Relaxed structures: F-43m SiGe(110) on F-43m NbRuSb(110)

4 cells of SiGe(110) on 3 of NbRuSb(110), with [1-10] along [1-1-2]; the film is strained by −3.7% and −3.7% in the plane and +2.7% along its normal. The learned potential PET-MAD placed the film on the substrate, for up to three pairs of terminations. DFT then relaxed up to 6 Å on each side of the interface, with the rest of the substrate held and the rest of the film rigid, and the same atoms of each slab alone.

The interface (Ge48H8Nb33Ru33Sb33Si48), relaxed in r2SCAN+rVV10:
203
Lattice="4.3486 6.1499 0 -8.6973 6.1499 0 0 0 60.48" pbc="T T F"
Sb -4.35 3.187 6.573
Sb -0.001 3.187 6.573
Sb -4.35 9.337 6.573
Nb 0 0.055 6.86
Ru -2.171 1.536 6.883
Nb -4.349 6.205 6.86
Nb 0 6.205 6.86
Ru -6.52 7.686 6.883
Ru -2.171 7.686 6.883
Nb -2.174 3.064 8.829
Nb -6.523 9.214 8.829
Nb -2.174 9.214 8.829
Ru -4.349 4.665 8.888
Ru 0 4.665 8.888
Ru -4.349 10.815 8.888
Sb -6.522 6.14 8.954
Sb -2.174 6.14 8.954
Sb 2.175 6.14 8.954
Sb -4.349 3.084 11.047
Sb 0 3.084 11.047
Sb -4.349 9.234 11.047
Nb 0 0.014 11.091
Ru -2.175 1.543 11.091
Nb -4.348 6.164 11.091
Nb 0 6.164 11.091
Ru -6.524 7.693 11.091
Ru -2.175 7.693 11.091
Nb -2.174 3.075 13.238
Nb 2.174 3.075 13.238
Ru -4.349 4.612 13.238
Ru 0 4.612 13.238
Sb -6.523 6.15 13.238
Sb -2.174 6.15 13.238
Sb 2.174 6.15 13.238
Nb -2.174 9.225 13.238
Ru -4.349 10.762 13.238
Nb 0 0 15.412
Ru -2.174 1.538 15.412
Sb -4.349 3.075 15.412
Sb 0 3.075 15.412
Nb -4.349 6.15 15.412
Nb 0 6.15 15.412
Ru -6.523 7.687 15.412
Ru -2.174 7.687 15.412
Sb -4.349 9.225 15.412
Nb -2.174 3.075 17.587
Nb 2.174 3.075 17.587
Ru -4.349 4.612 17.587
Ru 0 4.612 17.587
Sb -6.523 6.15 17.587
Sb -2.174 6.15 17.587
Sb 2.174 6.15 17.587
Nb -2.174 9.225 17.587
Ru -4.349 10.762 17.587
Nb 0 0 19.761
Ru -2.174 1.538 19.761
Sb -4.349 3.075 19.761
Sb 0 3.075 19.761
Nb -4.349 6.15 19.761
Nb 0 6.15 19.761
Ru -6.523 7.687 19.761
Ru -2.174 7.687 19.761
Sb -4.349 9.225 19.761
Nb -2.174 3.075 21.935
Nb 2.174 3.075 21.935
Ru -4.349 4.612 21.935
Ru 0 4.612 21.935
Sb -6.523 6.15 21.935
Sb -2.174 6.15 21.935
Sb 2.174 6.15 21.935
Nb -2.174 9.225 21.935
Ru -4.349 10.762 21.935
Sb 0.003 3.051 24.081
Nb 0.006 6.14 24.104
Nb -4.357 6.16 24.1
Ru -6.539 7.684 24.149
Ru -2.188 7.695 24.113
Ru 2.186 7.671 24.125
Sb -4.371 9.227 24.115
Sb 0 9.197 24.069
Nb -4.34 12.284 24.131
Ru -4.362 4.643 26.145
Nb -2.175 3.056 26.243
Ru 0.005 4.595 26.203
Nb 2.146 3.069 26.343
Sb -2.17 6.135 26.268
Sb -6.532 6.175 26.333
Sb 2.187 6.151 26.302
Nb -2.194 9.178 26.256
Ru -4.349 10.731 26.32
Sb -4.389 3.129 28.233
Nb -4.338 6.128 28.45
Nb 0.043 6.05 28.41
Sb -0.168 3.138 28.466
Nb 4.336 6.151 28.515
Ru -2.123 7.606 28.501
Sb -4.264 9.178 28.482
Ru 1.991 7.549 28.637
Ru -6.604 7.729 28.673
Ge -6.473 5.37 29.792
Si 2.628 5.886 30.375
Ge -6.087 9.454 30.545
Si -3.52 5.063 30.637
Ge -1.331 5.915 30.57
Si -1.291 8.332 30.715
Ge -3.304 2.674 30.778
Si -7.909 7.142 30.855
Ge -0.039 2.88 32.445
Si -6.736 5.604 32.439
Si -4.652 8.556 32.42
Ge -4.45 6.177 32.54
Ge -2.44 9.362 32.516
Si -0.181 5.306 32.567
Ge 2.025 6.087 32.674
Si -2.277 2.243 32.822
Si -1.343 8.495 34.513
Si 0.9 2.336 34.574
Ge -3.47 3.117 34.636
Si 3.106 5.315 34.612
Si -3.475 5.456 34.578
Ge -1.238 6.119 34.557
Ge -7.756 6.154 34.571
Ge -5.563 9.14 34.553
Si -2.373 2.317 36.579
Ge -0.156 3.055 36.578
Si -6.721 5.392 36.579
Si -0.198 5.392 36.579
Ge -4.504 6.13 36.578
Ge 2.019 6.13 36.578
Si -4.547 8.467 36.579
Ge -2.33 9.205 36.578
Si 0.889 2.317 38.586
Ge -3.417 3.055 38.585
Si -3.46 5.392 38.586
Si 3.063 5.392 38.586
Ge -7.766 6.13 38.585
Ge -1.243 6.13 38.585
Si -1.285 8.467 38.586
Ge -5.591 9.205 38.585
Si -2.373 2.317 40.594
Ge -0.156 3.055 40.593
Si -6.721 5.392 40.594
Si -0.198 5.392 40.594
Ge -4.504 6.13 40.593
Ge 2.019 6.13 40.593
Si -4.547 8.467 40.594
Ge -2.33 9.205 40.593
Si 0.889 2.317 42.601
Ge -3.417 3.055 42.6
Si -3.46 5.392 42.601
Si 3.063 5.392 42.601
Ge -7.766 6.13 42.6
Ge -1.243 6.13 42.6
Si -1.285 8.467 42.601
Ge -5.591 9.205 42.6
Si -2.373 2.317 44.608
Ge -0.156 3.055 44.607
Si -6.721 5.392 44.608
Si -0.198 5.392 44.608
Ge -4.504 6.13 44.607
Ge 2.019 6.13 44.607
Si -4.547 8.467 44.608
Ge -2.33 9.205 44.607
Si 0.889 2.317 46.616
Ge -3.417 3.055 46.615
Si -3.46 5.392 46.616
Si 3.063 5.392 46.616
Ge -7.766 6.13 46.615
Ge -1.243 6.13 46.615
Si -1.285 8.467 46.616
Ge -5.591 9.205 46.615
Si -2.372 2.317 48.618
Ge -0.154 3.054 48.615
Si -6.721 5.392 48.618
Si -0.198 5.392 48.618
Ge -4.503 6.129 48.615
Ge 2.02 6.129 48.615
Si -4.547 8.467 48.618
Ge -2.328 9.204 48.615
Si 0.883 2.322 50.624
Ge -3.413 3.054 50.619
Si -3.465 5.397 50.624
Si 3.058 5.397 50.624
Ge -7.762 6.129 50.619
Ge -1.239 6.129 50.619
Si -1.291 8.472 50.624
Ge -5.588 9.204 50.619
Si -2.378 2.321 52.625
Ge -0.167 3.062 52.614
Si -6.727 5.396 52.625
Si -0.204 5.396 52.625
Ge -4.516 6.137 52.614
Ge 2.007 6.137 52.614
Si -4.553 8.47 52.625
Ge -2.342 9.212 52.614
H 0.613 2.512 53.818
H -3.15 2.868 53.778
H -3.736 5.587 53.818
H 2.787 5.587 53.818
H -7.498 5.943 53.778
H -0.975 5.943 53.778
H -1.561 8.662 53.818
H -5.324 9.018 53.778

The strained slab of F-43m SiGe(110) alone (Ge48H8Si48), relaxed in r2SCAN+rVV10:
104
Lattice="4.3486 6.1499 0 -8.6973 6.1499 0 0 0 38.4" pbc="T T F"
Ge -3.045 2.793 7.378
Ge -7.631 5.531 7.38
Ge -0.871 5.867 7.378
Ge -5.457 8.606 7.38
Si -2.916 5.041 8.216
Si -7.534 7.735 8.217
Si -0.741 8.116 8.215
Si -5.359 10.81 8.217
Si -2.481 1.999 9.672
Si -0.307 5.074 9.672
Si -6.693 5.265 9.674
Si -4.519 8.34 9.674
Ge -0.22 2.712 9.776
Ge 1.954 5.787 9.777
Ge -4.437 5.97 9.776
Ge -2.263 9.045 9.776
Ge -3.416 2.792 11.744
Ge -7.754 5.885 11.745
Ge -1.242 5.867 11.744
Ge -5.58 8.96 11.745
Si 0.883 2.072 11.797
Si -3.465 5.144 11.798
Si 3.058 5.147 11.798
Si -1.291 8.219 11.798
Si -2.385 2.075 13.782
Ge -0.168 2.813 13.781
Si -6.734 5.151 13.782
Si -0.211 5.151 13.782
Ge -4.517 5.888 13.781
Ge 2.006 5.888 13.781
Si -4.56 8.225 13.782
Ge -2.343 8.963 13.781
Si 0.876 2.075 15.789
Ge -3.43 2.813 15.788
Si -3.472 5.151 15.789
Si 3.05 5.151 15.789
Ge -7.779 5.888 15.788
Ge -1.256 5.888 15.788
Si -1.298 8.225 15.789
Ge -5.604 8.963 15.788
Si -2.385 2.075 17.797
Ge -0.168 2.813 17.796
Si -6.734 5.151 17.797
Si -0.211 5.151 17.797
Ge -4.517 5.888 17.796
Ge 2.006 5.888 17.796
Si -4.56 8.225 17.797
Ge -2.343 8.963 17.796
Si 0.876 2.075 19.804
Ge -3.43 2.813 19.803
Si -3.472 5.151 19.804
Si 3.05 5.151 19.804
Ge -7.779 5.888 19.803
Ge -1.256 5.888 19.803
Si -1.298 8.225 19.804
Ge -5.604 8.963 19.803
Si -2.385 2.075 21.812
Ge -0.168 2.813 21.811
Si -6.734 5.151 21.812
Si -0.211 5.151 21.812
Ge -4.517 5.888 21.811
Ge 2.006 5.888 21.811
Si -4.56 8.225 21.812
Ge -2.343 8.963 21.811
Si 0.876 2.075 23.819
Ge -3.43 2.813 23.818
Si -3.472 5.151 23.819
Si 3.05 5.151 23.819
Ge -7.779 5.888 23.818
Ge -1.256 5.888 23.818
Si -1.298 8.225 23.819
Ge -5.604 8.963 23.818
Si -2.385 2.076 25.821
Ge -0.167 2.813 25.819
Si -6.734 5.151 25.821
Si -0.211 5.151 25.821
Ge -4.515 5.888 25.819
Ge 2.008 5.888 25.819
Si -4.559 8.226 25.821
Ge -2.341 8.963 25.819
Si 0.871 2.081 27.827
Ge -3.426 2.812 27.822
Si -3.478 5.156 27.827
Si 3.045 5.156 27.827
Ge -7.775 5.887 27.822
Ge -1.252 5.887 27.822
Si -1.304 8.231 27.827
Ge -5.6 8.962 27.822
Si -2.391 2.079 29.828
Ge -0.18 2.821 29.818
Si -6.74 5.154 29.828
Si -0.217 5.154 29.828
Ge -4.529 5.896 29.818
Ge 1.994 5.896 29.818
Si -4.566 8.229 29.828
Ge -2.354 8.97 29.818
H 0.6 2.27 31.021
H -3.162 2.626 30.981
H -3.749 5.346 31.021
H 2.774 5.345 31.021
H -7.511 5.702 30.981
H -0.988 5.702 30.981
H -1.574 8.42 31.021
H -5.337 8.776 30.981
